Relaxed structures from a DFT study of an O vacancy near the interface of SiO2 on Si3N4

They can include metastable forms and reference structures, such as a clean host or a free molecule. Learned potentials proposed many of the starting structures, and made any amorphous part.

A periodic cell (H11N81O74Si97, charge +1, net moment 1 μB), relaxed in r2SCAN:
263
Lattice="11.3 0 0 0 11.3 0 0.0291 0.0511 25.4063" pbc="T T T"
Si 0.977 8.011 0.072
O 6.239 10.141 0.118
O 9.012 5.907 0.349
Si 6.834 8.637 0.255
Si 3.207 9.718 0.32
O 10.477 10.633 0.295
N 1.774 6.589 0.441
N 10.664 7.907 0.449
Si 9.592 2.298 0.657
O 4.924 5.84 0.726
N 4.146 8.342 0.842
O 11.049 2.989 0.891
N 1.628 9.352 0.863
Si 1.13 2.084 1.046
Si 6.135 4.784 1.047
N 3.753 11.154 1.059
Si 3.458 3.965 1.206
N 8.262 3.138 1.271
Si 5.485 10.934 1.271
Si 9.979 6.622 1.43
N 6.243 1.062 1.585
O 2.533 2.658 1.6
N 5.059 3.527 1.643
N 9.238 0.915 1.798
N 6.583 7.965 1.829
Si 10.601 11.187 1.865
N 11.197 5.532 2.005
Si 1.511 6.174 2.031
Si 7.743 1.63 2.057
N 0.668 0.933 2.194
N 2.733 5.034 2.342
N 7.082 5.304 2.408
Si 5.001 8.436 2.404
Si 1.263 9.244 2.599
Si 5.473 2.187 2.68
Si 8.011 3.919 2.801
N 10.945 9.826 2.833
N 5.176 10.083 2.79
N 9.12 7.122 2.898
Si 3.727 11.053 2.87
Si 7.362 6.936 2.962
H 10.224 9.128 2.98
N 1.435 7.596 3.102
N 7.029 2.579 3.386
Si 10.966 4.627 3.46
H 3.616 6.886 3.491
N 2.36 10.222 3.5
N 4.264 1.302 3.593
N 0.876 3.444 3.717
N 9.473 3.855 3.724
N 4.372 7.515 3.713
Si 0.696 1.715 3.83
Si 2.388 4.258 3.833
H 9.709 1.872 4.09
N 10.451 1.284 4.435
Si 9.635 6.727 4.541
N 11.141 6.007 4.64
N 6.803 7.391 4.584
N 2.391 5.684 4.727
Si 1.319 6.94 4.753
N 1.943 1.16 4.905
N 3.43 3.543 4.98
Si 3.511 1.88 5.101
N 8.41 5.556 5.1
Si 1.881 10.733 5.107
H 7.385 2.461 5.21
Si 5.223 7.224 5.18
Si 9.008 4.023 5.456
N 0.314 10.407 5.66
Si 10.267 0.31 5.775
Si 7.767 6.847 5.928
N 9.248 7.778 5.851
N 8.051 2.703 5.952
Si 3.289 5.001 5.961
N 4.849 5.677 6.025
N 1.834 7.71 6.231
N 3.068 10.146 6.224
N 8.906 10.679 6.269
H 10.826 5.012 6.378
H 5.55 10.685 6.383
N 5.053 8.288 6.57
N 4.17 1.539 6.667
N 10.15 4.308 6.653
Si 3.341 8.531 6.813
Si 9.281 9.084 6.903
Si 4.284 11.134 6.953
N 10.728 0.854 7.301
N 2.263 5.171 7.371
Si 5.778 5.27 7.439
N 6.99 6.554 7.403
Si 0.345 10.638 7.374
Si 7.458 2.485 7.55
N 6.054 3.544 7.64
Si 1.814 6.794 7.758
N 7.687 9.162 7.753
Si 7.974 10.9 7.753
N 6.786 0.867 7.912
Si 6.32 8.139 7.871
N 10.749 9.286 7.949
N 1.623 0.204 8.139
Si 4.665 2.551 8.083
Si 10.24 3.794 8.246
N 0.574 3.158 8.261
N 3.157 7.687 8.334
Si 0.522 1.493 8.407
N 8.917 2.71 8.504
Si 1.945 4.06 8.631
N 4.213 10.841 8.68
N 3.253 3.083 8.874
N 4.89 5.539 8.857
N 0.567 6.95 8.949
Si 5.656 0.369 9.236
N 8.87 11.174 9.192
Si 0.226 8.608 9.307
Si 2.59 10.964 9.43
Si 4.289 7.014 9.455
N 5.608 8.146 9.478
Si 9.395 1.471 9.602
N 10.209 4.85 9.593
H 5.261 4.977 9.616
N 5.092 1.86 9.702
N 1.686 9.546 9.868
N 11.082 1.272 9.972
H 9.352 4.841 10.127
N 1.697 4.826 10.166
Si 0.232 5.734 10.212
N 6.458 10.65 10.303
Si 3.562 2.296 10.416
N 2.411 0.989 10.665
Si 8.045 11.181 10.685
N 10.892 8.692 10.895
Si 5.856 9.143 10.857
N 8.429 1.584 10.997
N 3.85 6.496 11.044
H 8.784 7.052 11.044
Si 0.647 0.862 11.376
Si 2.915 5.019 11.357
Si 1.167 9.214 11.471
N 3.673 3.478 11.706
N 11.152 6.251 11.843
Si 9.962 7.545 11.77
O 7.033 8.743 11.939
N 4.455 9.184 11.923
N 8.702 10.754 12.237
Si 3.753 7.644 12.326
N 0.949 10.679 12.283
N 2.023 8.011 12.407
Si 9.08 1.167 12.505
N 10.781 1.596 12.602
O 2.216 5.407 12.785
O 5.622 4.753 12.908
Si 1.138 6.609 12.94
Si 7.434 9.941 13.011
N 6.086 11.068 13.049
Si 4.551 3.546 13.239
N 9.618 8.172 13.325
Si 4.605 10.253 13.331
H 10.182 8.996 13.514
O 3.259 11.141 13.544
O 5.433 2.255 13.59
O 8.057 1.623 13.707
N 4.654 7.056 13.758
Si 1.696 10.749 13.811
Si 6.015 5.97 13.902
O 7.464 6.761 13.899
Si 6.515 1.147 13.975
Si 0.128 1.891 14.132
O 1.246 3.049 14.148
O 0.828 6.873 14.524
Si 8.421 7.95 14.525
O 0.895 0.554 14.644
O 3.632 3.758 14.607
O 1.524 9.422 14.688
N 7.575 9.448 14.662
N 4.847 9.547 14.915
O 10.3 2.241 15.218
O 6.197 5.157 15.307
Si 4.518 7.915 15.254
Si 2.281 3.276 15.388
O 6.386 0.534 15.492
Si 1.53 8.012 15.458
Si 6.289 10.19 15.643
O 3.048 7.619 15.845
O 9.137 7.768 15.963
O 2.472 1.861 16.221
O 5.633 7.39 16.342
O 1.535 4.334 16.425
Si 6.344 5.958 16.698
Si 10.281 1.997 16.808
O 10.52 5.772 16.815
O 0.811 8.236 16.885
O 8.799 1.512 17.16
Si 9.318 6.772 17.216
O 0.128 0.967 17.265
O 7.842 6.083 17.315
O 6.182 9.951 17.258
Si 1.735 0.897 17.353
Si 0.236 4.651 17.381
O 1.997 10.569 17.484
O 10.605 3.357 17.595
O 5.513 5.097 17.746
Si 1.232 9.253 18.085
O 4.753 2.778 18.42
Si 8.037 1.753 18.552
O 7.357 3.226 18.599
O 9.684 7.485 18.645
Si 5.869 10.762 18.629
O 6.886 0.682 18.739
O 2.307 1.58 18.716
Si 5.885 3.894 18.738
O 4.413 0.152 18.776
O 11.122 9.691 18.765
O 0.671 5.115 18.863
Si 3.865 1.635 19.141
O 2.123 8.391 19.176
Si 9.991 8.814 19.529
O 9.132 1.451 19.704
O 8.586 9.564 19.781
O 6.058 9.839 19.959
O 3.911 6.545 20.099
O 5.856 4.628 20.179
Si 2.572 7.42 20.397
Si 0.771 4.955 20.458
O 3.926 2.087 20.697
O 1.836 3.772 20.748
O 1.397 6.401 20.929
Si 7.401 9.85 20.865
Si 4.909 5.626 21.019
O 10.597 8.663 21.05
Si 9.054 0.958 21.24
O 10.668 4.582 21.243
Si 3.175 3.263 21.501
O 7.735 11.323 21.51
O 10.312 11.303 21.64
O 2.966 8.349 21.694
O 4.02 4.588 21.892
O 9.072 2.377 22.03
O 5.797 6.577 21.958
O 7.288 8.746 22.049
Si 10.824 9.856 22.141
Si 10.079 3.588 22.426
O 1.107 10.035 22.469
O 2.767 2.571 22.887
Si 6.813 7.426 22.876
Si 2.248 9.024 22.94
O 0.078 2.828 22.996
O 8.104 6.524 23.272
O 10.138 9.36 23.514
O 9.339 4.36 23.649
Si 1.481 3.009 23.715
O 1.421 7.757 23.797
O 1.612 4.695 23.899
O 3.706 6.565 23.984
O 3.199 9.674 24.07
Si 2.207 6.11 24.331
Si 8.339 5.384 24.411
N 6.103 7.777 24.407
H 9.49 1.868 24.69
O 1.507 1.913 24.897
O 6.92 4.795 24.977
Si 9.909 9.308 25.106
Si 4.706 7.165 25.156
O 8.399 8.936 25.378

A periodic cell (H11N81O74Si97, charge +1, net moment 1 μB), relaxed in r2SCAN:
263
Lattice="11.3 0 0 0 11.3 0 0.0291 0.0511 25.4063" pbc="T T T"
O 6.301 10.155 0.128
Si 6.874 8.639 0.235
Si 3.2 9.736 0.293
O 10.498 10.607 0.311
O 8.997 5.904 0.375
N 1.804 6.49 0.374
N 10.72 7.876 0.43
Si 9.608 2.245 0.621
O 11.064 2.936 0.835
O 5.012 5.965 0.831
N 4.19 8.382 0.81
N 1.665 9.273 0.872
Si 1.133 2.009 0.988
Si 6.128 4.816 1.05
N 3.756 11.161 1.064
N 8.286 3.101 1.228
Si 3.427 4.021 1.17
Si 5.487 10.929 1.252
Si 10.019 6.623 1.398
N 6.228 1.073 1.55
O 2.515 2.681 1.451
N 5.035 3.554 1.6
N 9.249 0.889 1.828
N 6.637 7.996 1.842
Si 10.621 11.149 1.862
Si 7.738 1.606 2.022
N 11.213 5.526 2
Si 1.532 6.18 1.996
N 0.67 0.929 2.212
N 2.739 5.03 2.382
N 7.112 5.287 2.411
Si 5.028 8.442 2.372
Si 5.46 2.209 2.629
Si 1.296 9.217 2.568
Si 8.029 3.889 2.733
N 5.193 10.087 2.788
Si 7.4 6.926 2.927
N 9.151 7.089 2.922
H 10.259 9.089 2.929
N 10.973 9.806 2.852
Si 3.737 11.051 2.855
N 1.462 7.58 3.105
N 7.031 2.579 3.347
Si 10.988 4.633 3.436
H 3.7 6.842 3.451
N 2.374 10.213 3.497
N 4.258 1.322 3.571
N 0.891 3.45 3.729
N 9.472 3.881 3.692
N 4.431 7.496 3.698
Si 0.706 1.722 3.821
H 9.689 1.556 3.857
Si 2.4 4.272 3.856
N 10.46 1.334 4.466
Si 9.691 6.749 4.552
N 6.867 7.252 4.605
N 11.177 5.999 4.655
Si 1.357 6.944 4.741
N 2.425 5.69 4.762
N 1.944 1.16 4.91
N 3.433 3.54 5.007
Si 3.518 1.877 5.089
Si 1.892 10.729 5.089
H 7.366 2.412 5.186
Si 5.251 7.176 5.174
N 8.537 5.525 5.274
Si 9.036 3.899 5.388
N 0.33 10.402 5.668
Si 10.286 0.307 5.767
N 8.028 2.659 5.934
N 9.275 7.791 5.866
Si 3.307 4.992 5.982
N 4.872 5.66 6.047
Si 7.817 6.847 5.994
N 1.849 7.724 6.226
N 3.082 10.151 6.222
H 10.905 4.902 6.268
N 8.918 10.687 6.269
H 5.559 10.673 6.413
N 5.084 8.272 6.546
N 10.198 4.24 6.591
N 4.182 1.537 6.665
Si 3.363 8.535 6.791
Si 9.306 9.104 6.915
Si 4.288 11.137 6.96
N 10.743 0.867 7.289
N 2.273 5.186 7.385
N 7.008 6.555 7.443
Si 0.368 10.649 7.371
Si 7.446 2.478 7.544
Si 5.792 5.268 7.464
N 6.057 3.542 7.648
Si 1.83 6.816 7.751
N 7.703 9.167 7.755
Si 7.981 10.908 7.753
N 6.79 0.869 7.917
Si 6.332 8.147 7.88
N 10.762 9.306 7.958
N 1.633 0.225 8.145
Si 4.657 2.549 8.08
N 0.553 3.19 8.238
Si 10.223 3.816 8.248
N 3.183 7.699 8.322
Si 0.524 1.506 8.397
N 8.912 2.73 8.487
Si 1.947 4.082 8.637
N 4.215 10.848 8.688
N 3.237 3.079 8.87
N 4.898 5.539 8.874
N 0.588 6.971 8.948
Si 5.655 0.376 9.242
N 8.882 11.192 9.188
Si 0.239 8.626 9.312
Si 2.595 10.978 9.439
Si 4.296 7.022 9.46
N 5.617 8.154 9.48
Si 9.398 1.49 9.598
N 10.192 4.906 9.554
H 5.26 4.98 9.64
N 5.086 1.869 9.701
N 1.694 9.559 9.87
N 11.092 1.315 9.964
H 9.328 4.923 10.079
N 1.68 4.823 10.172
Si 0.234 5.762 10.207
N 6.469 10.657 10.295
Si 3.56 2.306 10.423
N 2.411 1.001 10.671
Si 8.052 11.195 10.685
N 10.895 8.706 10.895
Si 5.862 9.153 10.862
N 8.433 1.601 10.988
N 3.838 6.505 11.041
H 8.785 7.074 11.036
Si 0.646 0.881 11.383
Si 2.908 5.028 11.363
Si 1.169 9.227 11.476
N 3.665 3.49 11.708
N 11.149 6.266 11.835
Si 9.959 7.563 11.772
O 7.043 8.756 11.936
N 4.457 9.193 11.917
N 8.704 10.773 12.235
Si 3.753 7.654 12.329
N 0.945 10.694 12.279
N 2.022 8.021 12.404
Si 9.078 1.188 12.504
N 10.781 1.617 12.596
O 2.206 5.418 12.786
O 5.606 4.759 12.925
Si 1.133 6.624 12.945
Si 7.439 9.952 13.015
N 6.087 11.078 13.036
Si 4.533 3.553 13.257
N 9.61 8.181 13.326
Si 4.606 10.264 13.328
H 10.19 8.989 13.535
O 3.255 11.147 13.531
O 5.413 2.256 13.584
O 8.043 1.649 13.689
N 4.65 7.068 13.755
Si 1.694 10.759 13.813
Si 6.008 5.977 13.918
O 7.457 6.768 13.899
Si 6.506 1.158 13.969
Si 0.115 1.904 14.141
O 1.216 3.075 14.174
O 0.82 6.889 14.523
Si 8.416 7.953 14.535
O 0.891 0.567 14.633
O 3.609 3.757 14.617
O 1.515 9.43 14.682
N 7.574 9.457 14.661
N 4.847 9.562 14.907
O 10.264 2.218 15.208
O 6.186 5.17 15.325
Si 4.515 7.932 15.253
Si 2.258 3.285 15.417
O 6.385 0.544 15.481
Si 1.524 8.025 15.47
Si 6.288 10.201 15.646
O 3.046 7.631 15.836
O 9.138 7.769 15.965
O 2.439 1.859 16.228
O 5.64 7.414 16.329
O 1.529 4.348 16.454
Si 6.335 5.981 16.716
Si 10.245 1.998 16.806
O 10.521 5.789 16.845
O 0.813 8.238 16.894
O 8.755 1.542 17.157
Si 9.316 6.788 17.239
O 0.092 0.962 17.255
O 7.835 6.103 17.323
O 6.174 9.962 17.253
Si 1.698 0.892 17.364
Si 0.224 4.654 17.415
O 1.976 10.569 17.486
O 10.582 3.362 17.571
O 5.477 5.155 17.766
Si 1.225 9.249 18.111
O 4.689 2.801 18.35
Si 7.979 1.795 18.543
O 7.286 3.261 18.575
Si 5.839 10.777 18.621
O 4.38 0.164 18.732
O 6.838 0.711 18.721
O 2.265 1.585 18.72
Si 5.808 3.914 18.734
O 9.674 7.507 18.662
O 11.102 9.708 18.747
O 0.639 5.075 18.907
Si 3.836 1.649 19.106
O 2.101 8.384 19.202
Si 9.982 8.846 19.544
O 9.058 1.51 19.707
O 8.563 9.58 19.77
O 6.03 9.848 19.942
O 5.741 4.593 20.194
O 3.83 6.517 20.235
Si 0.753 4.96 20.512
Si 2.511 7.449 20.486
O 3.945 2.101 20.652
O 1.839 3.791 20.792
O 1.313 6.431 20.948
Si 7.373 9.846 20.854
Si 4.838 5.572 21.109
O 10.603 8.736 21.054
Si 8.976 0.992 21.237
O 10.658 4.551 21.295
Si 3.151 3.197 21.528
O 7.676 11.325 21.5
O 10.252 0.068 21.601
O 2.901 8.436 21.726
O 8.97 2.405 22.043
O 4.015 4.487 22.006
O 5.791 6.507 22.003
O 7.266 8.708 22.007
Si 10.844 9.958 22.122
O 1.125 10.257 22.352
Si 10.054 3.547 22.455
O 2.697 2.339 22.808
Si 6.815 7.399 22.867
Si 2.189 9.196 22.948
O 11.308 2.684 22.977
O 8.114 6.503 23.274
O 10.132 9.467 23.489
Si 1.432 2.763 23.686
O 9.351 4.324 23.706
O 1.274 8.142 23.782
O 1.649 4.378 24.009
O 3.719 6.399 24.078
O 3.223 9.814 24.052
Si 8.346 5.374 24.421
N 6.118 7.788 24.393
H 9.474 1.761 24.68
Si 2.661 5.359 24.827
O 1.426 1.644 24.863
O 6.914 4.801 24.989
Si 4.711 7.174 25.133
Si 9.964 9.278 25.075
Si 1.079 7.983 25.368
O 8.448 8.897 25.364

A periodic cell (H11N81O74Si97, charge +2), relaxed in r2SCAN:
263
Lattice="11.3 0 0 0 11.3 0 0.0291 0.0511 25.4063" pbc="T T T"
O 8.474 8.909 0.001
O 6.31 10.176 0.141
Si 6.94 8.69 0.253
Si 3.177 9.756 0.289
O 10.526 10.612 0.33
O 4.647 5.797 0.431
O 8.897 5.945 0.373
N 1.829 6.482 0.356
N 10.727 7.834 0.362
Si 9.54 2.183 0.625
O 11.052 2.784 0.813
N 4.192 8.401 0.777
N 1.654 9.258 0.855
Si 5.99 4.772 0.977
Si 1.041 1.798 1.053
N 3.735 11.157 1.071
N 8.253 3.098 1.235
Si 3.287 3.675 1.294
Si 5.467 10.931 1.26
Si 9.963 6.629 1.377
N 4.939 3.477 1.532
N 6.191 1.076 1.56
O 2.446 2.379 1.613
N 9.154 0.829 1.799
N 6.573 7.93 1.765
N 11.145 5.479 1.935
Si 10.506 11.075 1.925
Si 1.448 6.113 1.968
Si 7.694 1.615 2.051
N 0.574 0.788 2.278
N 2.622 4.876 2.256
N 6.938 5.282 2.335
Si 5.019 8.442 2.368
Si 1.255 9.179 2.559
Si 5.423 2.162 2.666
Si 7.944 3.92 2.737
N 10.905 9.691 2.835
N 5.185 10.078 2.776
Si 7.327 6.9 2.923
N 9.083 7.082 2.855
Si 3.711 11.014 2.878
H 10.213 8.963 2.968
N 1.44 7.518 3.051
N 6.956 2.607 3.343
Si 10.902 4.597 3.414
H 3.432 7.144 3.471
N 2.343 10.161 3.49
N 4.233 1.28 3.588
N 4.365 7.487 3.637
N 0.803 3.399 3.694
N 9.4 3.849 3.674
Si 2.31 4.209 3.837
Si 0.626 1.671 3.861
H 9.638 1.878 4.13
N 10.374 1.265 4.445
Si 9.592 6.71 4.512
N 6.755 7.374 4.527
N 11.096 5.98 4.584
N 2.364 5.652 4.672
Si 1.279 6.896 4.723
N 1.906 1.124 4.886
N 3.375 3.509 4.958
N 8.352 5.549 5.043
Si 3.468 1.849 5.106
Si 5.177 7.198 5.138
Si 1.842 10.693 5.096
H 7.305 2.467 5.207
Si 8.945 4.018 5.428
N 0.272 10.393 5.646
Si 10.216 0.285 5.785
N 9.207 7.763 5.817
N 7.994 2.699 5.925
Si 3.252 4.983 5.935
Si 7.718 6.841 5.89
N 4.813 5.65 5.983
N 1.805 7.678 6.186
N 3.032 10.126 6.213
N 8.862 10.655 6.264
H 10.761 5.016 6.358
H 5.51 10.663 6.375
N 5.018 8.262 6.529
N 10.086 4.31 6.625
N 4.135 1.519 6.657
Si 3.311 8.509 6.79
Si 9.248 9.062 6.893
Si 4.248 11.114 6.953
N 10.694 0.837 7.297
N 2.224 5.154 7.335
Si 5.737 5.254 7.413
N 6.949 6.537 7.363
Si 0.315 10.624 7.368
Si 7.422 2.469 7.538
N 6.015 3.53 7.619
Si 1.777 6.777 7.736
N 7.656 9.136 7.741
Si 7.938 10.878 7.755
N 6.752 0.851 7.897
Si 6.286 8.12 7.855
N 10.722 9.264 7.93
N 1.594 0.196 8.124
Si 4.631 2.538 8.077
N 0.538 3.15 8.222
Si 10.202 3.785 8.222
N 3.122 7.672 8.305
Si 0.492 1.485 8.399
N 8.886 2.694 8.475
Si 1.91 4.049 8.612
N 4.181 10.829 8.674
N 4.85 5.536 8.828
N 3.219 3.073 8.858
N 0.535 6.937 8.928
Si 5.626 0.358 9.23
N 8.843 11.16 9.183
Si 0.201 8.595 9.298
Si 4.254 7.009 9.442
Si 2.557 10.958 9.424
N 5.575 8.139 9.459
Si 9.368 1.46 9.587
N 10.179 4.839 9.572
H 5.219 4.97 9.585
N 5.06 1.851 9.689
N 1.659 9.537 9.854
N 11.056 1.271 9.962
N 1.672 4.819 10.144
H 9.322 4.831 10.107
Si 0.202 5.722 10.201
N 6.437 10.64 10.288
Si 3.533 2.293 10.409
N 2.381 0.988 10.652
Si 8.022 11.177 10.682
N 10.867 8.684 10.883
Si 5.839 9.134 10.852
N 8.407 1.582 10.98
N 3.825 6.495 11.032
H 8.759 7.044 11.032
Si 2.889 5.018 11.344
Si 0.618 0.864 11.375
Si 1.14 9.21 11.463
N 3.652 3.481 11.693
N 11.13 6.245 11.831
Si 9.935 7.538 11.761
O 7.023 8.745 11.929
N 4.443 9.182 11.919
N 8.688 10.76 12.23
Si 3.735 7.645 12.322
N 0.925 10.677 12.273
N 2.001 8.008 12.393
Si 9.061 1.177 12.493
N 10.765 1.604 12.602
O 2.19 5.404 12.77
O 5.599 4.757 12.929
Si 1.116 6.609 12.933
Si 7.424 9.941 13.01
N 6.08 11.073 13.035
Si 4.523 3.549 13.237
N 9.597 8.172 13.312
Si 4.601 10.261 13.328
H 10.166 8.993 13.498
O 3.25 11.142 13.516
O 5.398 2.252 13.578
O 8.033 1.651 13.679
N 4.644 7.074 13.756
Si 1.691 10.753 13.796
Si 5.994 5.976 13.92
O 7.449 6.76 13.918
Si 6.498 1.16 13.957
Si 0.099 1.888 14.147
O 1.168 3.092 14.212
O 0.822 6.879 14.52
Si 8.413 7.954 14.527
O 0.917 0.573 14.63
O 3.594 3.764 14.592
O 1.52 9.427 14.673
N 7.568 9.455 14.662
N 4.847 9.58 14.926
O 10.247 2.148 15.236
Si 4.517 7.947 15.25
O 6.155 5.186 15.344
Si 2.257 3.305 15.408
O 6.392 0.557 15.478
Si 1.531 8.02 15.452
Si 6.298 10.217 15.656
O 3.051 7.632 15.837
O 9.159 7.779 15.951
O 2.472 1.891 16.237
O 5.648 7.453 16.338
O 1.561 4.377 16.466
Si 6.339 6.018 16.715
Si 10.292 1.984 16.834
O 10.544 5.813 16.88
O 0.836 8.257 16.888
Si 9.325 6.812 17.228
O 0.154 0.975 17.299
O 8.837 1.506 17.287
O 7.845 6.128 17.318
O 6.237 10.031 17.288
Si 1.761 0.915 17.369
Si 0.251 4.67 17.412
O 2.05 10.593 17.476
O 10.616 3.375 17.559
O 5.491 5.218 17.802
Si 1.289 9.274 18.077
O 4.737 2.845 18.399
O 7.334 3.333 18.541
Si 8.042 1.88 18.626
O 2.329 1.598 18.739
Si 5.857 3.967 18.732
O 9.675 7.55 18.65
Si 5.933 10.84 18.664
O 4.463 0.205 18.79
O 6.923 0.779 18.844
O 11.188 9.723 18.764
O 0.675 5.066 18.923
Si 3.891 1.679 19.136
O 2.184 8.417 19.167
Si 10.048 8.866 19.525
O 8.678 9.685 19.781
O 9.072 1.78 19.874
O 6.149 9.947 20.017
O 5.817 4.618 20.218
O 3.929 6.571 20.169
Si 2.607 7.492 20.433
Si 0.835 5.005 20.512
O 3.982 2.143 20.698
O 1.887 3.81 20.851
O 1.433 6.46 20.931
Si 7.519 9.969 20.883
O 10.664 8.671 21.042
Si 4.925 5.653 21.067
Si 9.221 1.05 21.299
O 10.777 4.631 21.38
O 10.438 11.305 21.437
Si 3.244 3.29 21.535
O 7.89 0.115 21.595
O 2.997 8.455 21.697
O 4.067 4.613 22.01
O 5.857 6.617 21.962
O 7.423 8.792 22.015
Si 10.932 9.911 22.073
O 9.639 2.293 22.283
O 1.202 10.235 22.339
Si 10.33 3.706 22.645
Si 6.927 7.473 22.8
O 2.89 2.501 22.917
Si 2.259 9.174 22.921
O 8.149 6.504 23.246
O 0.463 3.537 23.479
O 10.19 9.513 23.467
O 9.318 4.334 23.75
O 1.322 8.128 23.755
O 3.716 6.751 23.896
Si 1.765 2.792 23.96
O 3.265 9.808 24.049
N 6.241 7.872 24.345
Si 8.3 5.393 24.421
H 9.405 1.755 24.663
O 1.525 1.54 24.913
O 6.822 4.843 24.947
O 2.822 4.092 25.018
Si 3.084 5.75 24.989
Si 4.791 7.417 24.979
Si 10.015 9.3 25.05
Si 1.081 7.989 25.333
